Relaxed structures from a DFT study of cyclo[CH2CH2CH2CHCH] adsorbed on Si-terminated C49-TiSi2(021) (axes a < c < b)

They can include metastable forms and reference structures, such as a clean host or a free molecule. Learned potentials proposed many of the starting structures, and made any amorphous part.

A slab (C5H8Si60Ti30), relaxed in rev-vdW-DF2 with the first 50 atoms held:
103
Lattice="11.7086 0 0 -1.6479 11.592 0 0 0 25" pbc="T T F"
Si 1.822 2.099 6
Si 10.859 4.418 6
Si 8.188 6.736 6
Si 5.517 9.055 6
Si 2.845 11.373 6
Si 8.806 2.053 6.371
Si 6.135 4.371 6.371
Si 3.464 6.689 6.371
Si 0.793 9.008 6.371
Si 9.83 11.326 6.371
Ti 7.108 0.096 7.026
Ti 4.437 2.414 7.026
Ti 1.766 4.732 7.026
Ti -0.906 7.051 7.026
Ti 8.132 9.369 7.026
Ti 11.299 2.226 7.299
Ti 8.627 4.544 7.299
Ti 5.956 6.863 7.299
Ti 3.285 9.181 7.299
Ti 0.614 11.499 7.299
Si 9.6 0.269 7.954
Si 6.929 2.587 7.954
Si 4.258 4.906 7.954
Si 1.586 7.224 7.954
Si -1.085 9.543 7.954
Si 4.876 0.222 8.325
Si 2.205 2.541 8.325
Si -0.466 4.859 8.325
Si 8.571 7.177 8.325
Si 5.9 9.496 8.325
Si 0.732 0.844 9.162
Si 9.77 3.162 9.162
Si 7.098 5.481 9.162
Si 4.427 7.799 9.162
Si 1.756 10.117 9.162
Si 7.717 0.797 9.533
Si 5.045 3.115 9.533
Si 2.374 5.434 9.533
Si -0.297 7.752 9.533
Si 8.74 10.07 9.533
Ti 3.347 1.158 10.188
Ti 0.676 3.477 10.188
Ti 9.713 5.795 10.188
Ti 7.042 8.114 10.188
Ti 4.371 10.432 10.188
Ti 10.209 0.97 10.46
Ti 7.538 3.289 10.46
Ti 4.866 5.607 10.46
Ti 2.195 7.926 10.46
Ti -0.476 10.244 10.46
Si 5.868 1.331 11.12
Si 3.163 3.679 11.12
Si 0.508 5.966 11.146
Si 9.537 8.291 11.135
Si 6.859 10.616 11.146
Si 1.099 1.297 11.475
Si 10.182 3.63 11.513
Si 7.523 5.97 11.511
Si 4.832 8.273 11.513
Si 2.153 10.544 11.475
Si 8.702 1.941 12.322
Si 6.056 4.279 12.313
Si 3.368 6.57 12.322
Si 0.687 8.863 12.322
Si 9.701 11.201 12.322
Si 3.942 1.843 12.697
Si 10.296 6.457 12.815
Si 7.615 8.784 12.815
Si 1.274 4.124 12.91
Si 4.927 11.115 12.909
Ti 0.52 11.392 13.214
Ti 8.585 4.495 13.331
Ti 5.913 6.814 13.331
Ti 11.245 2.164 13.357
Ti 3.231 9.119 13.357
Ti 6.454 2.085 13.568
Ti 3.828 4.365 13.567
Ti 1.125 6.672 13.625
Ti 10.154 9.001 13.614
Ti 7.47 11.326 13.625
Si 4.554 0.105 14.263
Si 2.135 2.205 14.264
Si -0.568 4.766 14.382
Si 8.491 7.085 14.361
Si 5.821 9.382 14.382
Si 8.881 2.156 14.636
Si 6.241 4.493 14.63
Si 3.556 6.778 14.635
Si 0.874 9.123 14.637
Si 9.933 11.423 14.637
C 4.449 1.214 15.874
C 3.248 2.255 15.876
H 5.389 1.804 15.978
H 3.698 3.268 15.982
H 1.65 1.219 16.96
H 2.01 11.075 16.96
C 4.265 0.383 17.167
C 2.453 1.95 17.168
H 5.229 0.042 17.572
H 1.975 2.854 17.573
C 3.486 1.313 18.105
H 4.155 2.087 18.516
H 3.024 0.778 18.948

A slab (C5H8Si60Ti30), relaxed in rev-vdW-DF2 with the first 50 atoms held:
103
Lattice="11.7086 0 0 -1.6479 11.592 0 0 0 25" pbc="T T F"
Si 1.822 2.099 6
Si 10.859 4.418 6
Si 8.188 6.736 6
Si 5.517 9.055 6
Si 2.845 11.373 6
Si 8.806 2.053 6.371
Si 6.135 4.371 6.371
Si 3.464 6.689 6.371
Si 0.793 9.008 6.371
Si 9.83 11.326 6.371
Ti 7.108 0.096 7.026
Ti 4.437 2.414 7.026
Ti 1.766 4.732 7.026
Ti -0.906 7.051 7.026
Ti 8.132 9.369 7.026
Ti 11.299 2.226 7.299
Ti 8.627 4.544 7.299
Ti 5.956 6.863 7.299
Ti 3.285 9.181 7.299
Ti 0.614 11.499 7.299
Si 9.6 0.269 7.954
Si 6.929 2.587 7.954
Si 4.258 4.906 7.954
Si 1.586 7.224 7.954
Si -1.085 9.543 7.954
Si 4.876 0.222 8.325
Si 2.205 2.541 8.325
Si -0.466 4.859 8.325
Si 8.571 7.177 8.325
Si 5.9 9.496 8.325
Si 0.732 0.844 9.162
Si 9.77 3.162 9.162
Si 7.098 5.481 9.162
Si 4.427 7.799 9.162
Si 1.756 10.117 9.162
Si 7.717 0.797 9.533
Si 5.045 3.115 9.533
Si 2.374 5.434 9.533
Si -0.297 7.752 9.533
Si 8.74 10.07 9.533
Ti 3.347 1.158 10.188
Ti 0.676 3.477 10.188
Ti 9.713 5.795 10.188
Ti 7.042 8.114 10.188
Ti 4.371 10.432 10.188
Ti 10.209 0.97 10.46
Ti 7.538 3.289 10.46
Ti 4.866 5.607 10.46
Ti 2.195 7.926 10.46
Ti -0.476 10.244 10.46
Si 5.832 1.346 11.148
Si 3.19 3.651 11.141
Si 0.495 5.99 11.141
Si 9.549 8.282 11.148
Si 6.867 10.611 11.135
Si 1.131 1.277 11.473
Si 10.142 3.618 11.473
Si 7.517 5.954 11.51
Si 4.853 8.29 11.507
Si 2.165 10.598 11.51
Si 8.68 1.93 12.317
Si 6.038 4.263 12.316
Si 3.385 6.598 12.303
Si 0.7 8.896 12.316
Si 9.726 11.184 12.317
Si 1.263 4.154 12.779
Si 7.63 8.783 12.813
Si 4.95 11.109 12.813
Si 3.912 1.848 12.926
Si 10.317 6.452 12.925
Ti 11.203 2.116 13.203
Ti 8.582 4.484 13.341
Ti 5.926 6.821 13.324
Ti 3.248 9.145 13.324
Ti 0.56 11.446 13.341
Ti 6.455 2.057 13.622
Ti 3.806 4.418 13.573
Ti 1.168 6.709 13.573
Ti 10.166 8.998 13.622
Ti 7.488 11.326 13.612
Si 1.9 2.398 14.303
Si -0.566 4.537 14.302
Si 4.806 0.108 14.38
Si 8.468 7.092 14.38
Si 5.826 9.412 14.359
Si 8.92 2.169 14.628
Si 6.231 4.481 14.626
Si 3.591 6.835 14.607
Si 0.889 9.119 14.626
Si 9.929 11.455 14.628
C 1.445 3.152 16.048
C 0.245 4.193 16.047
H 3.273 4.38 16.111
H 1.205 6.175 16.109
H 1.109 2.271 16.622
H 11.129 3.737 16.622
C 2.592 3.848 16.809
C 0.773 5.428 16.808
H 3.217 3.132 17.364
H -0.024 5.946 17.361
C 1.904 4.893 17.696
H 2.59 5.684 18.038
H 1.481 4.407 18.592

A slab (C5H8Si60Ti30), relaxed in rev-vdW-DF2 with the first 50 atoms held:
103
Lattice="11.7086 0 0 -1.6479 11.592 0 0 0 25" pbc="T T F"
Si 1.822 2.099 6
Si 10.859 4.418 6
Si 8.188 6.736 6
Si 5.517 9.055 6
Si 2.845 11.373 6
Si 8.806 2.053 6.371
Si 6.135 4.371 6.371
Si 3.464 6.689 6.371
Si 0.793 9.008 6.371
Si 9.83 11.326 6.371
Ti 7.108 0.096 7.026
Ti 4.437 2.414 7.026
Ti 1.766 4.732 7.026
Ti -0.906 7.051 7.026
Ti 8.132 9.369 7.026
Ti 11.299 2.226 7.299
Ti 8.627 4.544 7.299
Ti 5.956 6.863 7.299
Ti 3.285 9.181 7.299
Ti 0.614 11.499 7.299
Si 9.6 0.269 7.954
Si 6.929 2.587 7.954
Si 4.258 4.906 7.954
Si 1.586 7.224 7.954
Si -1.085 9.543 7.954
Si 4.876 0.222 8.325
Si 2.205 2.541 8.325
Si -0.466 4.859 8.325
Si 8.571 7.177 8.325
Si 5.9 9.496 8.325
Si 0.732 0.844 9.162
Si 9.77 3.162 9.162
Si 7.098 5.481 9.162
Si 4.427 7.799 9.162
Si 1.756 10.117 9.162
Si 7.717 0.797 9.533
Si 5.045 3.115 9.533
Si 2.374 5.434 9.533
Si -0.297 7.752 9.533
Si 8.74 10.07 9.533
Ti 3.347 1.158 10.188
Ti 0.676 3.477 10.188
Ti 9.713 5.795 10.188
Ti 7.042 8.114 10.188
Ti 4.371 10.432 10.188
Ti 10.209 0.97 10.46
Ti 7.538 3.289 10.46
Ti 4.866 5.607 10.46
Ti 2.195 7.926 10.46
Ti -0.476 10.244 10.46
Si 5.835 1.341 11.145
Si 3.201 3.648 11.118
Si 0.49 6.001 11.118
Si 9.543 8.284 11.145
Si 6.865 10.608 11.136
Si 1.128 1.27 11.477
Si 10.136 3.614 11.477
Si 7.51 5.946 11.513
Si 4.849 8.286 11.509
Si 2.158 10.59 11.513
Si 8.677 1.927 12.321
Si 6.027 4.258 12.325
Si 3.382 6.595 12.317
Si 0.696 8.884 12.325
Si 9.723 11.181 12.321
Si 1.275 4.167 12.669
Si 7.623 8.773 12.816
Si 4.941 11.1 12.816
Si 3.903 1.841 12.903
Si 10.311 6.441 12.904
Ti 11.207 2.12 13.225
Ti 5.914 6.81 13.329
Ti 3.238 9.132 13.329
Ti 8.574 4.482 13.363
Ti 0.559 11.438 13.363
Ti 6.444 2.051 13.624
Ti 3.772 4.403 13.581
Ti 1.157 6.673 13.581
Ti 10.161 8.987 13.624
Ti 7.48 11.317 13.614
Si 1.878 2.443 14.252
Si -0.517 4.521 14.252
Si 4.794 0.11 14.383
Si 8.472 7.081 14.383
Si 5.816 9.4 14.364
Si 8.897 2.142 14.637
Si 6.208 4.473 14.638
Si 3.586 6.83 14.63
Si 0.884 9.095 14.637
Si 9.905 11.428 14.637
C 1.874 3.65 15.806
H 2.831 4.229 15.832
C 0.678 4.688 15.806
H 1.117 5.717 15.83
H 11.366 2.305 16.839
H 2.072 1.817 17.056
C 1.733 2.861 17.138
C -0.083 4.439 17.138
H 10.544 4.629 17.056
C 0.246 2.984 17.482
H 2.341 3.344 17.922
H 0.311 5.108 17.922
H 0.025 2.73 18.528
